Relaxed structures from a DFT study of an O vacancy near the interface of HfO2/SiO2 on Si0.75Ge0.25(001) strained to Si

They can include metastable forms and reference structures, such as a clean host or a free molecule. Learned potentials proposed many of the starting structures, and made any amorphous part.

A reaction's end (Ge22H5Hf33O129Si100, charge +1), relaxed in r2SCAN:
289
Lattice="10.8885 0 0 0 10.8885 0 1.0626 -0.3853 38.1647" pbc="T T T"
O 2.839 2.739 0.081
O 8.308 8.111 0.135
Si 4.044 3.837 0.229
Si 9.472 9.247 0.211
Si 1.587 1.726 0.324
Si 1.993 7.033 0.296
Si 4.065 9.364 0.292
Si 7.2 6.957 0.406
Si 7.496 1.779 0.489
Si 9.136 3.546 0.494
Ge 2.815 0.031 1.548
Si 0.237 8.109 1.508
Si 8.504 0.025 1.641
Si 5.669 2.744 1.615
Si 3.06 5.478 1.643
Ge 5.581 8.15 1.639
Ge 8.293 5.362 1.741
Ge 0.059 2.722 1.769
Si 4.285 1.345 2.945
Ge 1.55 4.178 3.003
Si 9.8 6.759 2.969
Si 1.511 9.492 2.98
Ge 7.012 9.583 2.977
Si 6.907 4.061 3.143
Si 4.326 6.775 3.119
Si 9.758 1.262 3.183
Si 5.603 0.008 4.381
Ge 2.922 2.703 4.367
Si 8.336 2.681 4.437
Si 0.192 5.472 4.441
Ge 8.393 8.127 4.356
Si 2.902 8.167 4.379
Si 5.64 5.439 4.525
Si 0.246 10.809 4.483
Si 1.58 1.333 5.816
Si 6.965 1.332 5.764
Si 4.247 4.07 5.798
Si 9.726 4.061 5.79
Si 1.556 6.817 5.765
Si 7.034 6.797 5.834
Si 4.277 9.513 5.779
Si 9.728 9.481 5.789
Si 2.958 0.004 7.181
Ge 8.341 -0.035 7.151
Si 0.199 2.696 7.173
Ge 5.599 2.679 7.158
Ge 2.892 5.444 7.175
Si 8.401 5.436 7.183
Ge 11.055 8.103 7.185
Si 5.647 8.158 7.178
Si 9.725 1.33 8.537
Si 4.285 1.332 8.607
Si 1.533 4.065 8.568
Ge 6.99 4.08 8.551
Si 4.306 6.78 8.556
Si 9.715 6.752 8.623
Ge 1.557 9.524 8.552
Si 6.993 9.498 8.582
Si 11.026 -0.039 9.92
Si 2.935 2.75 9.923
Si 5.679 -0.008 9.965
Ge 8.346 2.656 9.962
Si 5.617 5.422 9.954
Si 11.083 5.394 9.984
Ge 2.948 8.131 9.966
Si 8.348 8.143 9.96
Si 1.534 1.351 11.155
Si 9.686 4.046 11.321
Si 1.56 6.758 11.35
Si 6.968 6.782 11.295
Si 4.337 9.529 11.306
Si 6.999 1.309 11.43
Si 4.304 4.063 11.377
Si 9.687 9.506 11.365
Ge 2.927 0.073 12.55
Ge 11.04 2.578 12.6
Ge 8.307 5.419 12.702
Si 2.964 5.466 12.728
Ge 5.65 8.146 12.74
Si 11.09 8.144 12.689
Si 8.344 -0.063 12.83
Si 5.649 2.687 12.8
Ge 1.558 3.993 13.921
Si 1.62 9.551 13.925
Si 4.271 1.284 14.12
Si 9.74 6.793 14.054
Si 9.778 1.228 14.168
Si 6.984 4.051 14.2
Si 4.237 6.851 14.189
Ge 6.999 9.483 14.327
Si 10.918 5.173 15.231
Si 2.632 2.441 15.302
Si 8.721 2.927 15.372
Si 3.257 8.701 15.356
Si 5.041 10.358 15.428
Si 0.568 0.067 15.481
Si 5.853 5.741 15.463
Si 8.241 7.808 15.551
O 9.816 4.081 15.836
O 1.596 1.298 15.891
O 7.096 6.712 15.928
H 0.803 5.812 16.317
O 3.073 3.294 16.616
O 8.187 2.19 16.733
H 5.288 -0.121 16.842
O 2.405 8.639 16.839
O 5.077 5.481 16.878
O 8.952 8.139 17.037
Si 1.27 9.628 17.472
O 6.476 3.65 18.008
Si 7.84 2.8 18.191
Si 2.603 3.443 18.153
O 1.07 4.027 18.24
O 10.124 6.015 18.159
Si 5.308 4.736 18.282
Si 9.653 7.531 18.343
O 11.069 8.553 18.497
O 9.207 3.582 18.657
O 2.699 1.996 18.841
O 3.823 4.306 18.809
Si 10.518 4.552 18.823
O 1.892 10.397 18.756
O 7.379 1.638 19.192
O 5.958 5.653 19.448
H 11.224 8.767 19.45
Si 2.047 0.833 19.719
O 8.887 7.757 19.753
O 11.43 1.32 20.081
O 6.624 10.137 20.132
Si 7.493 0.608 20.418
O 10.736 4.817 20.385
O 9.097 0.308 20.513
Si 6.407 5.262 20.96
O 2.885 0.535 21.053
Si 10.327 1.069 21.213
O 7.851 4.6 21.216
Si 9.196 8.042 21.351
Hf 6.009 8.87 21.498
O 10.49 8.925 21.453
O 5.314 4.218 21.587
O 6.433 6.742 21.656
O 7.094 1.222 21.843
O 3.262 5.772 21.799
O 10.005 2.457 22.049
Hf 9.722 4.502 21.997
O 4.16 8.255 21.992
O 9.335 6.653 22.227
O 7.916 8.685 22.202
O 2.9 3.141 22.308
Si 3.911 4.389 22.341
O 1.572 7.714 22.253
O 10.881 0.244 22.494
Si 3.035 7.204 22.499
O 5.342 10.339 22.745
Hf 3.171 1.046 22.964
Hf 0.685 9.233 23.211
O 11.305 4.843 23.286
O 2.538 9.96 23.436
Hf 7.596 6.683 23.496
Hf 6.578 0.873 23.731
O 1.559 1.815 23.815
O 4.916 2 23.765
O 3.839 4.635 23.992
O 6.483 5.056 23.955
Hf 10.417 1.537 24.138
O 8.869 4.899 24.082
O 8.404 2.01 24.171
O 3.356 7.24 24.173
O 5.886 7.663 24.172
Hf 1.847 3.834 24.311
Hf 4.424 9.221 24.292
O 11.471 7.842 24.756
Hf 10.436 6.052 24.889
O 8.743 7.483 24.945
O 10.643 10.598 24.889
Hf 5.045 5.952 25.126
O 6.213 10.163 25.054
O 3.705 0.35 25.178
Hf 7.5 3.637 25.161
O 11.01 3.087 25.397
O 1.389 5.495 25.603
O 6.587 1.69 25.722
Hf 4.55 2.218 25.899
O 2.714 3.01 26.021
O 5.585 4.035 26.051
Hf 2.154 7.33 26.151
O 3.715 8.786 26.18
O 6.707 6.279 26.458
O 3.761 6.046 26.643
O 8.593 9.781 26.681
O 9.803 6.009 26.759
Hf 6.802 -0.247 26.934
Hf 8.298 7.6 26.948
Hf 10.513 10.425 26.942
O 1.452 0.783 26.988
O 7.999 3.77 27.047
O 1.272 9.118 27.008
Hf 3.007 10.479 27.059
O 9.92 1.464 27.164
Hf 0.936 2.721 27.308
O 4.693 0.865 27.491
O 6.496 8.803 27.71
Hf 6.511 4.92 28.037
O 1.942 6.908 28.208
O 9.964 7.953 28.179
O 7.27 1.133 28.35
O 10.39 3.919 28.345
Hf 8.877 2.498 28.528
O 2.253 3.785 28.451
O 4.915 3.639 28.555
Hf 3.369 5.476 28.632
O 8.02 6.179 28.69
Hf 9.953 5.856 28.91
O 5.221 6.374 28.987
O 2.761 9.729 29.01
O 10.622 10.341 29.019
Hf 0.829 8.514 29.131
Hf 5.603 1.881 29.363
O 0.923 1.872 29.483
O 7.301 3.478 29.547
Hf 5.762 8.316 29.545
O 5.411 10.474 29.799
O 3.731 1.505 30.034
Hf 2.356 2.967 30.345
O 11.074 6.934 30.259
O 9.281 1.886 30.416
O 2.908 5.106 30.515
O 7.376 8.186 30.521
Hf 10.9 0.492 30.735
Hf 3.609 10.359 30.667
O 9.537 4.671 30.88
O 4.393 8.463 31.031
O 0.911 9.36 31.035
O 5.849 2.51 31.383
Hf 7.93 3.246 31.548
O 1.946 0.857 31.739
O 1.052 3.688 31.791
Si 10.574 4.503 32.102
Si 7.706 8.396 32.09
O 3.5 3.378 32.211
O 7.068 4.927 32.219
Hf 11.16 7.869 32.302
O 9.877 0.091 32.417
O 2.389 7.21 32.407
O 9.169 7.836 32.351
O 7.459 9.947 32.447
Hf 2.513 5.182 32.606
Si 4.829 2.599 32.662
O 7.801 1.7 32.766
O 11.231 5.812 32.769
O 3.206 9.834 32.839
O 6.493 7.587 32.908
O 4.259 1.111 33.017
Si 8.402 0.24 33.064
Si 2.744 0.473 33.132
O 4.716 5.939 33.081
Hf 4.046 7.947 33.119
O 9.749 3.58 33.194
Si 6.366 5.933 33.238
O 5.431 3.313 33.999
O 11.185 8.712 34.092
O 1.916 0.773 34.447
O 2.434 5.175 34.563
O 8.256 0.051 34.685
O 7.172 5.826 34.651
Si 9.969 3.42 34.862
O 3.406 7.586 34.967
O 11.497 2.873 35.198
O 8.778 2.489 35.396
O 9.627 4.899 35.403
O 9.246 7.452 35.394
O 3.478 2.527 35.472
Si 5.105 2.78 35.526
Si 10.746 8.118 35.522
O 6.185 1.547 35.648
Si 1.945 1.949 35.577
Si 8.477 6.042 35.61
Si 2.429 6.421 35.594
Si 7.797 1.221 35.701
O 11.809 6.95 35.867
O 5.438 3.763 36.788
O 10.808 9.181 36.779
O 1.847 1.253 37.036
O 2.834 5.84 37.061
O 7.865 5.954 37.112
O 8.118 0.753 37.204
H 10.695 3.597 37.339
H 5.786 9.555 37.255
O 4.013 7.882 37.977

A reaction's end (Ge22H5Hf33O129Si100, charge +1), relaxed in r2SCAN:
289
Lattice="10.8885 0 0 0 10.8885 0 1.0626 -0.3853 38.1647" pbc="T T T"
O 2.841 2.742 0.074
O 8.309 8.113 0.131
Si 4.043 3.842 0.226
Si 9.471 9.251 0.21
Si 1.588 1.73 0.318
Si 1.992 7.036 0.292
Si 4.065 9.367 0.284
Si 7.201 6.96 0.403
Si 7.497 1.782 0.484
Si 9.136 3.549 0.487
Ge 2.815 0.033 1.539
Si 0.237 8.112 1.503
Si 8.502 0.028 1.637
Si 5.669 2.747 1.609
Si 3.059 5.481 1.639
Ge 5.58 8.153 1.632
Ge 8.293 5.364 1.735
Ge 0.059 2.725 1.763
Si 4.285 1.346 2.936
Ge 1.549 4.18 2.996
Si 9.801 6.76 2.962
Si 1.513 9.495 2.972
Ge 7.012 9.585 2.971
Si 6.908 4.062 3.136
Si 4.327 6.777 3.111
Si 9.759 1.264 3.176
Ge 8.393 8.128 4.347
Si 5.602 0.009 4.372
Ge 2.922 2.704 4.357
Si 8.337 2.681 4.429
Si 0.192 5.473 4.433
Si 2.903 8.168 4.371
Si 5.639 5.439 4.516
Si 0.247 10.809 4.474
Si 1.581 1.333 5.806
Si 6.965 1.331 5.753
Si 4.247 4.069 5.787
Si 9.727 4.061 5.78
Si 1.557 6.817 5.754
Si 7.033 6.796 5.824
Si 4.278 9.514 5.769
Si 9.729 9.481 5.779
Ge 8.34 -0.036 7.14
Ge 5.599 2.677 7.145
Si 2.959 0.003 7.168
Si 0.199 2.695 7.161
Ge 2.892 5.444 7.163
Si 8.4 5.434 7.171
Ge 11.055 8.102 7.173
Si 5.647 8.157 7.167
Si 9.726 1.328 8.524
Ge 6.99 4.077 8.537
Si 4.306 6.779 8.544
Ge 1.558 9.522 8.536
Si 4.286 1.329 8.594
Si 1.532 4.064 8.555
Si 9.714 6.749 8.609
Si 6.995 9.493 8.57
Si 11.026 -0.044 9.904
Si 2.937 2.749 9.905
Ge 8.345 2.654 9.947
Si 5.62 5.422 9.938
Si 8.35 8.137 9.948
Si 5.679 -0.016 9.951
Si 11.079 5.39 9.969
Ge 2.944 8.129 9.953
Si 1.533 1.351 11.132
Si 9.679 4.047 11.308
Si 1.552 6.756 11.334
Si 6.972 6.776 11.284
Si 4.338 9.52 11.293
Si 7.004 1.3 11.41
Si 4.305 4.065 11.356
Si 9.692 9.499 11.351
Ge 2.929 0.075 12.524
Ge 11.035 2.575 12.574
Ge 8.309 5.418 12.703
Si 2.959 5.467 12.704
Ge 5.654 8.136 12.728
Si 11.082 8.133 12.686
Si 8.348 -0.075 12.812
Si 5.656 2.686 12.767
Ge 1.547 3.997 13.889
Si 1.631 9.542 13.899
Si 9.784 1.22 14.145
Si 4.28 1.29 14.082
Si 9.73 6.795 14.072
Si 6.983 4.032 14.184
Si 4.232 6.838 14.171
Ge 7.014 9.466 14.31
Si 10.917 5.165 15.223
Si 2.635 2.444 15.252
Si 3.302 8.726 15.311
Si 0.586 0.071 15.448
Si 8.725 2.911 15.356
Si 5.824 5.7 15.448
Si 5.069 10.376 15.385
Si 8.21 7.788 15.579
O 9.82 4.063 15.819
O 1.612 1.297 15.857
O 7.052 6.687 15.886
H 0.812 5.786 16.313
O 3.066 3.303 16.568
O 8.202 2.165 16.718
H 5.295 -0.106 16.804
O 2.493 8.706 16.811
O 5.066 5.42 16.871
O 8.83 8.103 17.079
Si 1.171 9.487 17.366
O 6.478 3.593 18.003
Si 2.588 3.414 18.101
Si 7.86 2.768 18.18
O 1.069 4.004 18.231
O 10.106 6.003 18.151
O 11.123 8.46 18.199
Si 5.307 4.673 18.273
Si 9.747 7.574 18.308
O 9.215 3.563 18.644
O 2.646 1.903 18.705
O 3.826 4.208 18.802
Si 10.511 4.558 18.804
O 1.909 10.262 18.883
O 7.432 1.598 19.185
O 5.942 5.599 19.439
H 2.015 9.527 19.515
Si 2.042 0.895 19.764
O 9.024 7.818 19.757
O 11.411 1.323 20.055
O 6.634 10.133 20.152
Si 7.506 0.6 20.439
O 10.745 4.789 20.372
O 9.106 0.297 20.595
Si 6.398 5.236 20.955
O 2.899 0.564 21.053
Si 10.345 1.078 21.244
O 7.844 4.578 21.218
Si 9.215 8.053 21.361
Hf 6 8.854 21.5
O 5.296 4.207 21.592
O 6.414 6.717 21.64
O 10.411 9 21.684
O 7.072 1.243 21.844
O 3.235 5.777 21.802
O 4.134 8.253 21.901
Hf 9.727 4.518 21.984
O 10.016 2.468 22.066
O 9.337 6.636 22.205
O 7.889 8.636 22.2
O 2.884 3.146 22.31
Si 3.893 4.396 22.339
O 1.565 7.754 22.26
O 11.014 0.319 22.504
Si 3.025 7.225 22.483
O 5.349 10.334 22.754
Hf 3.175 1.064 23.013
O 11.307 4.85 23.295
Hf 0.693 9.264 23.277
O 2.584 9.978 23.443
Hf 7.602 6.691 23.473
Hf 6.576 0.882 23.734
O 4.914 2.014 23.779
O 1.594 1.842 23.89
O 6.484 5.067 23.948
O 3.836 4.649 23.991
Hf 10.433 1.571 24.147
O 8.871 4.905 24.083
O 5.886 7.679 24.143
O 8.41 2.011 24.174
O 3.367 7.268 24.156
Hf 1.854 3.865 24.335
Hf 4.436 9.241 24.313
O 11.476 7.85 24.792
Hf 10.434 6.059 24.894
O 8.745 7.486 24.936
O 10.643 10.623 24.891
Hf 5.05 5.969 25.112
O 6.218 10.175 25.066
O 3.712 0.377 25.2
Hf 7.506 3.649 25.153
O 11.006 3.115 25.414
O 1.392 5.511 25.618
O 6.589 1.703 25.727
Hf 4.558 2.243 25.929
O 5.595 4.057 26.044
O 2.724 3.039 26.05
Hf 2.162 7.344 26.163
O 3.72 8.803 26.194
O 6.704 6.303 26.452
O 3.769 6.059 26.638
O 8.601 9.792 26.68
O 9.799 6.019 26.761
Hf 6.811 -0.232 26.941
Hf 8.301 7.612 26.94
O 1.456 0.799 26.993
O 8.002 3.785 27.042
O 1.278 9.138 27.018
Hf 10.517 10.442 26.951
Hf 3.01 10.496 27.077
O 9.923 1.479 27.171
Hf 0.938 2.737 27.321
O 4.702 0.874 27.507
O 6.503 8.818 27.714
Hf 6.511 4.933 28.023
O 1.955 6.927 28.216
O 9.969 7.964 28.18
O 7.278 1.145 28.356
O 10.391 3.936 28.351
Hf 8.877 2.517 28.53
O 4.919 3.637 28.527
O 2.249 3.805 28.466
Hf 3.372 5.489 28.632
O 8.016 6.195 28.684
Hf 9.948 5.872 28.914
O 5.224 6.381 28.986
O 2.761 9.747 29.024
O 10.62 10.355 29.023
Hf 0.828 8.528 29.138
Hf 5.609 1.893 29.364
O 0.925 1.884 29.484
O 7.298 3.493 29.546
Hf 5.767 8.322 29.546
O 5.421 10.485 29.805
O 3.736 1.519 30.037
O 11.076 6.944 30.261
O 9.283 1.905 30.418
Hf 2.359 2.978 30.351
O 2.93 5.114 30.519
O 7.379 8.188 30.524
Hf 10.9 0.506 30.739
Hf 3.624 10.373 30.674
O 9.531 4.69 30.881
O 4.399 8.473 31.031
O 0.898 9.373 31.04
O 5.844 2.531 31.382
Hf 7.927 3.262 31.548
O 1.946 0.87 31.739
O 1.049 3.708 31.785
Si 10.57 4.519 32.101
Si 7.705 8.406 32.093
O 3.491 3.384 32.222
O 7.067 4.943 32.218
Hf 11.157 7.881 32.307
O 9.874 0.108 32.418
O 2.388 7.222 32.406
O 9.167 7.847 32.357
O 7.457 9.96 32.44
Hf 2.51 5.195 32.605
Si 4.826 2.611 32.664
O 7.794 1.712 32.762
O 11.228 5.824 32.773
O 3.205 9.844 32.837
O 6.491 7.601 32.913
O 4.261 1.117 33.01
Si 8.397 0.253 33.06
Si 2.744 0.484 33.131
O 4.714 5.95 33.081
Hf 4.045 7.957 33.12
O 9.747 3.59 33.191
Si 6.364 5.945 33.239
O 5.432 3.323 33.998
O 11.185 8.725 34.095
O 1.917 0.782 34.445
O 2.433 5.184 34.561
O 8.249 0.06 34.68
O 7.171 5.836 34.651
Si 9.968 3.428 34.859
O 3.404 7.595 34.967
O 11.496 2.881 35.192
O 8.777 2.497 35.392
O 9.627 4.907 35.399
O 9.246 7.461 35.392
O 3.477 2.536 35.468
Si 5.104 2.79 35.526
Si 10.745 8.127 35.523
O 6.182 1.556 35.647
Si 1.944 1.959 35.574
Si 8.477 6.05 35.609
Si 2.427 6.429 35.593
Si 7.795 1.23 35.698
O 11.808 6.958 35.865
O 5.437 3.773 36.785
O 10.807 9.19 36.779
O 1.846 1.26 37.032
O 2.832 5.843 37.057
O 7.865 5.959 37.109
O 8.118 0.757 37.199
H 5.784 9.556 37.245
H 10.694 3.599 37.332
O 4.013 7.884 37.971

A reaction's end (Ge22H5Hf33O129Si100, charge +1), relaxed in r2SCAN:
289
Lattice="10.8885 0 0 0 10.8885 0 1.0626 -0.3853 38.1647" pbc="T T T"
O 2.838 2.76 0.092
O 8.306 8.133 0.142
Si 4.045 3.857 0.223
Si 9.473 9.266 0.202
Si 1.588 1.744 0.324
Si 1.993 7.051 0.29
Si 4.064 9.385 0.279
Si 7.201 6.975 0.4
Si 7.499 1.798 0.482
Si 9.138 3.567 0.484
Ge 2.818 0.051 1.54
Si 0.238 8.129 1.498
Si 8.509 0.046 1.633
Si 5.672 2.767 1.607
Si 3.065 5.5 1.637
Ge 5.581 8.173 1.627
Ge 8.296 5.382 1.733
Ge 0.059 2.746 1.763
Si 4.287 1.367 2.934
Ge 1.55 4.204 2.991
Si 9.802 6.782 2.959
Si 1.512 9.513 2.968
Ge 7.012 9.607 2.963
Si 6.909 4.083 3.133
Si 4.329 6.8 3.108
Si 9.759 1.286 3.173
Ge 8.393 8.151 4.341
Si 5.605 0.032 4.368
Ge 2.923 2.728 4.351
Si 8.338 2.704 4.425
Si 0.194 5.497 4.43
Si 2.904 8.191 4.366
Si 5.642 5.464 4.511
Si 0.248 10.833 4.467
Si 6.966 1.357 5.749
Si 1.58 1.358 5.797
Si 4.248 4.096 5.781
Si 9.727 4.086 5.774
Si 1.559 6.842 5.75
Si 7.034 6.822 5.819
Si 4.278 9.538 5.763
Si 9.729 9.508 5.772
Ge 8.341 -0.009 7.134
Ge 5.602 2.707 7.138
Si 2.957 0.032 7.158
Si 0.2 2.72 7.153
Ge 2.896 5.47 7.159
Si 8.401 5.461 7.164
Ge 11.059 8.134 7.163
Si 5.646 8.183 7.161
Si 9.725 1.358 8.518
Si 1.533 4.089 8.545
Ge 6.989 4.11 8.533
Si 4.307 6.807 8.542
Ge 1.561 9.553 8.533
Si 4.281 1.361 8.577
Si 9.715 6.785 8.592
Si 6.992 9.523 8.562
Si 5.668 0.018 9.932
Si 11.026 -0.014 9.899
Ge 8.344 2.684 9.941
Si 2.943 2.781 9.898
Si 11.085 5.432 9.945
Si 5.622 5.454 9.941
Si 8.348 8.165 9.935
Ge 2.948 8.16 9.951
Si 1.543 1.376 11.123
Si 9.675 4.107 11.278
Si 1.555 6.783 11.324
Si 6.975 6.812 11.285
Si 4.354 9.545 11.292
Si 9.686 9.527 11.337
Si 6.979 1.336 11.389
Si 4.303 4.098 11.358
Ge 2.948 0.108 12.521
Ge 11.071 2.67 12.526
Si 2.97 5.513 12.707
Ge 8.313 5.457 12.701
Si 11.065 8.144 12.667
Ge 5.675 8.177 12.743
Si 8.305 -0.057 12.772
Si 5.652 2.723 12.772
Ge 1.56 4.054 13.906
Si 1.655 9.513 13.867
Si 9.691 1.353 14.008
Si 4.283 1.319 14.095
Si 9.73 6.822 14.082
Si 6.968 4.093 14.184
Si 4.245 6.886 14.18
Ge 7.028 9.504 14.347
Si 0.558 0.241 15.071
Si 10.916 5.2 15.246
Si 2.641 2.487 15.258
Si 8.692 2.973 15.356
Si 3.299 8.745 15.353
Si 5.066 10.411 15.412
Si 5.836 5.755 15.473
Si 8.25 7.823 15.625
O 1.554 1.325 15.752
O 9.818 4.087 15.812
O 7.065 6.744 15.916
H 0.805 5.816 16.342
O 3.045 3.273 16.608
O 8.188 2.172 16.684
H 0.503 10.187 16.736
H 5.29 -0.061 16.825
O 2.508 8.621 16.829
O 5.089 5.425 16.881
O 8.927 8.108 17.102
Si 1.37 9.326 17.738
O 6.467 3.561 18.003
Si 7.847 2.726 18.178
Si 2.583 3.39 18.158
O 1.058 3.983 18.241
O 10.046 5.929 18.151
Si 5.312 4.661 18.285
Si 9.773 7.508 18.365
O 11.207 8.29 18.361
O 9.213 3.492 18.648
O 2.679 1.918 18.789
O 3.822 4.235 18.8
Si 10.494 4.505 18.825
O 2.012 10.289 18.837
O 7.421 1.528 19.145
O 5.964 5.572 19.448
Si 2.078 0.773 19.737
O 9 7.759 19.781
O 11.444 1.238 20.055
O 6.644 10.084 20.146
Si 7.511 0.556 20.428
O 10.721 4.757 20.387
O 9.111 0.266 20.581
Si 6.394 5.196 20.973
O 2.933 0.556 21.069
Si 10.369 1.027 21.228
O 7.835 4.529 21.23
Si 9.198 8.004 21.388
Hf 5.992 8.815 21.496
O 5.285 4.166 21.591
O 6.396 6.674 21.661
O 10.388 8.953 21.713
O 7.07 1.214 21.823
O 3.247 5.753 21.82
O 10.027 2.423 22.049
Hf 9.714 4.466 22.008
O 4.14 8.228 22.008
O 9.316 6.589 22.226
O 7.867 8.594 22.215
O 2.865 3.131 22.332
O 1.548 7.694 22.307
Si 3.891 4.366 22.356
O 11.007 0.273 22.511
Si 3.014 7.185 22.524
O 5.371 10.293 22.751
Hf 3.162 1.031 22.993
O 11.296 4.815 23.305
Hf 0.689 9.228 23.287
Hf 7.587 6.65 23.497
O 2.575 9.947 23.459
Hf 6.578 0.852 23.719
O 4.912 1.973 23.766
O 1.582 1.809 23.891
O 3.839 4.609 24.009
O 6.474 5.021 23.969
Hf 10.43 1.534 24.137
O 8.863 4.868 24.1
O 8.407 1.986 24.165
O 3.352 7.216 24.198
O 5.88 7.631 24.183
Hf 1.847 3.827 24.338
Hf 4.432 9.198 24.302
O 11.463 7.822 24.818
Hf 10.432 6.028 24.903
O 8.737 7.453 24.949
O 10.635 10.595 24.901
Hf 5.042 5.93 25.139
O 6.216 10.148 25.062
O 3.712 0.342 25.21
Hf 7.501 3.611 25.171
O 10.999 3.078 25.42
O 1.385 5.478 25.628
O 6.588 1.672 25.72
Hf 4.549 2.204 25.907
O 2.718 3.006 26.056
O 5.589 4.017 26.075
Hf 2.157 7.314 26.173
O 3.716 8.773 26.196
O 6.702 6.269 26.473
O 3.762 6.024 26.663
O 8.599 9.764 26.687
O 9.79 5.988 26.772
Hf 6.812 -0.256 26.933
Hf 8.297 7.584 26.949
O 1.452 0.771 27.006
O 1.278 9.113 27.029
Hf 10.516 10.414 26.956
O 7.997 3.754 27.061
Hf 3.012 10.47 27.072
O 9.92 1.449 27.186
Hf 0.935 2.71 27.322
O 4.694 0.869 27.512
O 6.496 8.799 27.719
Hf 6.508 4.909 28.046
O 1.945 6.897 28.23
O 9.971 7.938 28.183
O 7.268 1.123 28.358
O 10.388 3.907 28.362
Hf 8.874 2.489 28.538
O 2.243 3.78 28.476
O 4.908 3.641 28.582
Hf 3.374 5.463 28.648
O 8.018 6.168 28.703
Hf 9.95 5.846 28.916
O 5.222 6.37 29.004
O 2.764 9.717 29.026
O 10.616 10.327 29.035
Hf 0.83 8.504 29.14
Hf 5.599 1.871 29.367
O 0.92 1.859 29.501
O 7.296 3.465 29.559
Hf 5.764 8.31 29.551
O 5.41 10.468 29.815
O 3.729 1.497 30.052
O 11.067 6.927 30.274
O 9.275 1.876 30.431
Hf 2.353 2.957 30.359
O 2.91 5.098 30.535
O 7.379 8.186 30.528
Hf 10.896 0.482 30.746
Hf 3.609 10.351 30.678
O 9.531 4.662 30.892
O 4.397 8.455 31.044
O 0.911 9.353 31.047
O 5.846 2.499 31.394
Hf 7.924 3.236 31.553
O 1.944 0.849 31.756
O 1.048 3.682 31.804
Si 10.57 4.496 32.11
Si 7.704 8.393 32.097
O 3.493 3.367 32.23
O 7.066 4.92 32.227
Hf 11.156 7.859 32.301
O 9.874 0.084 32.433
O 2.385 7.202 32.416
O 9.165 7.833 32.367
O 7.454 9.943 32.461
Hf 2.507 5.175 32.612
Si 4.826 2.591 32.67
O 7.798 1.696 32.785
O 11.226 5.804 32.781
O 6.49 7.582 32.913
O 3.207 9.827 32.854
O 4.258 1.106 33.04
Si 8.399 0.235 33.074
Si 2.744 0.466 33.144
O 4.714 5.932 33.093
Hf 4.046 7.94 33.118
O 9.746 3.575 33.207
Si 6.364 5.928 33.241
O 5.433 3.311 34.004
O 11.192 8.709 34.094
O 1.917 0.769 34.461
O 2.428 5.173 34.575
O 8.252 0.048 34.698
O 7.173 5.825 34.656
Si 9.967 3.42 34.867
O 3.406 7.587 34.975
O 11.495 2.873 35.209
O 8.778 2.491 35.413
O 9.628 4.898 35.414
O 9.25 7.455 35.401
O 3.477 2.531 35.486
Si 5.104 2.784 35.527
Si 10.75 8.121 35.52
Si 1.944 1.952 35.579
Si 8.479 6.044 35.608
Si 2.428 6.424 35.595
Si 7.794 1.224 35.704
O 6.182 1.552 35.664
O 11.812 6.958 35.887
O 5.437 3.776 36.785
O 10.807 9.195 36.774
O 1.846 1.261 37.044
O 2.838 5.846 37.066
O 7.865 5.965 37.114
O 8.114 0.756 37.211
H 5.782 9.576 37.241
H 10.706 3.625 37.337
O 4.01 7.904 37.974
